Relaxed structures: Fddd TiSi2(111) on Pm-3m YAg(110)

4 cells of TiSi2(111) on 5 of YAg(110), with [10-1] along [1-10]; the film is strained by +4.7% and −2.2% in the plane and −0.5% along its normal. The learned potential PET-MAD placed the film on the substrate, for up to three pairs of terminations. DFT then relaxed up to 6 Å on each side of the interface, with the rest of the substrate held and the rest of the film rigid, and the same atoms of each slab alone.

The interface (25 Ag, 64 Si, 32 Ti and 25 Y atoms), relaxed in r2SCAN+rVV10:
146
Lattice="0 5.1053 0 -18.05 0 0 0 0 40.32" pbc="T T F"
Y -14.439 5.102 7.179
Y -10.829 5.102 7.179
Y -7.219 5.102 7.179
Y -3.609 5.102 7.179
Y 0.001 5.102 7.179
Ag -16.246 2.549 7.395
Ag -12.636 2.549 7.395
Ag -9.026 2.549 7.395
Ag -5.416 2.549 7.395
Ag -1.806 2.549 7.395
Ag -16.244 5.102 9.652
Ag -12.634 5.102 9.652
Ag -9.024 5.102 9.652
Ag -5.414 5.102 9.652
Ag -1.804 5.102 9.652
Y -14.441 2.548 9.759
Y -10.831 2.548 9.759
Y -7.221 2.548 9.759
Y -3.611 2.548 9.759
Y -0.001 2.548 9.759
Y -14.44 0 12.292
Y -10.83 0 12.292
Y -7.22 0 12.292
Y -3.61 0 12.292
Y 0 0 12.292
Ag -16.245 2.553 12.292
Ag -12.635 2.553 12.292
Ag -9.025 2.553 12.292
Ag -5.415 2.553 12.292
Ag -1.805 2.553 12.292
Y -3.624 2.539 14.738
Y -14.452 2.605 14.691
Ag -16.333 0.073 14.777
Y -0.009 2.566 14.776
Ag -1.766 5.082 14.839
Y -10.836 2.548 14.871
Y -7.243 2.531 14.903
Ag -12.493 5.085 14.912
Ag -5.549 5.073 15.078
Ag -9.03 5.082 15.226
Ag -1.807 2.579 17.148
Y -14.453 0.153 17.182
Ag -16.279 2.55 17.165
Ag -5.238 2.515 17.206
Ag -12.84 2.694 17.186
Ag -9.092 2.572 17.285
Y -18.022 0.004 17.439
Y -3.553 5.069 17.398
Y -10.921 0.065 17.885
Y -7.221 5.032 17.935
Si -11.296 2.636 19.178
Si -6.531 2.391 19.338
Si -15.819 4.107 19.269
Si -1.874 1.209 19.374
Si -17.925 2.739 19.545
Si -13.361 1.253 19.696
Si -4.756 3.988 19.873
Ti -8.848 2.445 20.246
Ti -13.325 3.822 20.215
Si -9.19 5.014 20.15
Ti -4.269 1.384 20.273
Ti -17.751 0.171 20.421
Ti -2.338 3.81 21.032
Ti -15.879 2.445 21.215
Ti -6.832 5.094 21.199
Ti -11.304 1.202 21.283
Si -10.901 3.768 21.436
Si -15.298 5.019 21.545
Si -1.843 1.204 21.701
Si -6.32 2.515 21.693
Si -13.441 2.479 22.427
Si -18.002 3.771 22.443
Si -4.421 5.078 22.426
Si -8.928 1.219 22.479
Si -17.53 1.259 22.741
Si -3.955 2.54 22.673
Si -8.502 3.775 22.69
Si -13.02 5.045 22.668
Si -11.141 2.469 23.65
Si -15.648 3.731 23.634
Si -6.617 1.167 23.7
Si -2.109 4.975 23.691
Ti -15.078 1.186 23.938
Ti -1.538 2.457 23.96
Ti -6.035 3.745 23.954
Ti -10.561 5.015 23.957
Ti -4.181 1.165 24.893
Ti -8.693 2.442 24.893
Ti -13.206 3.718 24.893
Ti -17.718 4.995 24.893
Si -12.607 1.162 25.201
Si -17.12 2.438 25.201
Si -3.582 3.715 25.201
Si -8.095 4.991 25.201
Si -1.737 1.137 26.142
Si -6.25 2.414 26.142
Si -10.762 3.69 26.142
Si -15.275 4.966 26.142
Si -10.316 1.132 26.396
Si -14.828 2.409 26.396
Si -1.291 3.685 26.396
Si -5.803 4.961 26.396
Si -17.496 1.113 27.338
Si -3.959 2.389 27.338
Si -8.471 3.665 27.338
Si -12.984 4.941 27.338
Ti -7.875 1.109 27.646
Ti -12.387 2.385 27.646
Ti -16.899 3.661 27.646
Ti -3.362 4.938 27.646
Ti -15.055 1.064 28.56
Ti -1.518 2.34 28.56
Ti -6.03 3.617 28.56
Ti -10.543 4.893 28.56
Si -5.41 1.094 28.862
Si -9.922 2.371 28.862
Si -14.435 3.647 28.862
Si -0.897 4.923 28.862
Si -12.625 0.995 29.844
Si -17.138 2.271 29.844
Si -3.6 3.548 29.844
Si -8.113 4.824 29.844
Si -3.117 0.999 30.09
Si -7.63 2.275 30.09
Si -12.142 3.551 30.09
Si -16.655 4.828 30.09
Si -10.288 0.967 30.836
Si -14.8 2.243 30.836
Si -1.263 3.52 30.836
Si -5.775 4.796 30.836
Ti -0.692 0.939 31.42
Ti -5.204 2.216 31.42
Ti -9.717 3.492 31.42
Ti -14.229 4.768 31.42
Ti -7.851 0.899 32.234
Ti -12.364 2.176 32.234
Ti -16.876 3.452 32.234
Ti -3.339 4.728 32.234
Si -16.406 0.847 32.556
Si -2.869 2.123 32.556
Si -7.381 3.399 32.556
Si -11.893 4.676 32.556
Si -10.18 1.169 33.173
Si -14.692 2.445 33.173
Si -1.155 3.721 33.173
Si -5.667 4.998 33.173

The strained slab of Fddd TiSi2(111) alone (64 Si and 32 Ti atoms), relaxed in r2SCAN+rVV10:
96
Lattice="0 5.1053 0 -18.05 0 0 0 0 26.88" pbc="T T F"
Si -1.942 1.058 6.482
Si -6.454 2.335 6.482
Si -10.967 3.611 6.482
Si -15.48 4.886 6.482
Si -9.253 0.096 7.174
Si -13.766 1.372 7.174
Si -0.228 2.648 7.174
Si -4.74 3.925 7.174
Ti -17.802 0.05 7.454
Ti -4.265 1.327 7.454
Ti -8.777 2.603 7.455
Ti -13.29 3.878 7.455
Ti -11.417 1.275 8.272
Ti -15.93 2.551 8.272
Ti -2.392 3.828 8.272
Ti -6.905 5.104 8.272
Si -1.877 1.26 8.826
Si -6.389 2.536 8.826
Si -10.902 3.812 8.826
Si -15.414 5.089 8.826
Si -8.997 1.232 9.614
Si -13.51 2.509 9.614
Si -18.022 3.785 9.614
Si -4.485 5.061 9.614
Si -17.555 1.249 9.858
Si -4.018 2.525 9.858
Si -8.53 3.801 9.858
Si -13.043 5.078 9.858
Si -6.666 1.16 10.839
Si -11.178 2.436 10.839
Si -15.691 3.713 10.839
Si -2.153 4.989 10.839
Ti -15.104 1.179 11.125
Ti -1.567 2.456 11.125
Ti -6.079 3.732 11.125
Ti -10.592 5.008 11.125
Ti -4.222 1.167 12.066
Ti -8.735 2.443 12.066
Ti -13.247 3.72 12.066
Ti -17.76 4.996 12.066
Si -12.649 1.163 12.374
Si -17.161 2.439 12.374
Si -3.623 3.716 12.374
Si -8.136 4.992 12.374
Si -1.779 1.139 13.315
Si -6.291 2.415 13.315
Si -10.804 3.692 13.315
Si -15.316 4.968 13.315
Si -10.357 1.133 13.569
Si -14.87 2.41 13.569
Si -1.332 3.686 13.569
Si -5.845 4.963 13.569
Si -17.538 1.114 14.511
Si -4 2.39 14.511
Si -8.513 3.666 14.511
Si -13.025 4.943 14.511
Ti -7.916 1.11 14.819
Ti -12.428 2.386 14.819
Ti -16.941 3.663 14.819
Ti -3.403 4.939 14.819
Ti -15.097 1.065 15.733
Ti -1.559 2.341 15.733
Ti -6.072 3.618 15.733
Ti -10.584 4.894 15.733
Si -5.451 1.096 16.035
Si -9.964 2.372 16.035
Si -14.476 3.648 16.035
Si -0.939 4.925 16.035
Si -12.666 0.996 17.017
Si -17.179 2.273 17.017
Si -3.642 3.549 17.017
Si -8.154 4.825 17.017
Si -3.159 1 17.263
Si -7.671 2.276 17.263
Si -12.184 3.553 17.263
Si -16.696 4.829 17.263
Si -10.329 0.968 18.009
Si -14.842 2.245 18.009
Si -1.304 3.521 18.009
Si -5.817 4.797 18.009
Ti -0.733 0.941 18.593
Ti -5.245 2.217 18.593
Ti -9.758 3.493 18.593
Ti -14.271 4.769 18.593
Ti -7.893 0.901 19.407
Ti -12.405 2.177 19.407
Ti -16.918 3.453 19.407
Ti -3.38 4.73 19.407
Si -16.447 0.848 19.729
Si -2.91 2.124 19.729
Si -7.422 3.401 19.729
Si -11.935 4.677 19.729
Si -10.221 1.17 20.346
Si -14.734 2.446 20.346
Si -1.196 3.723 20.346
Si -5.709 4.999 20.346
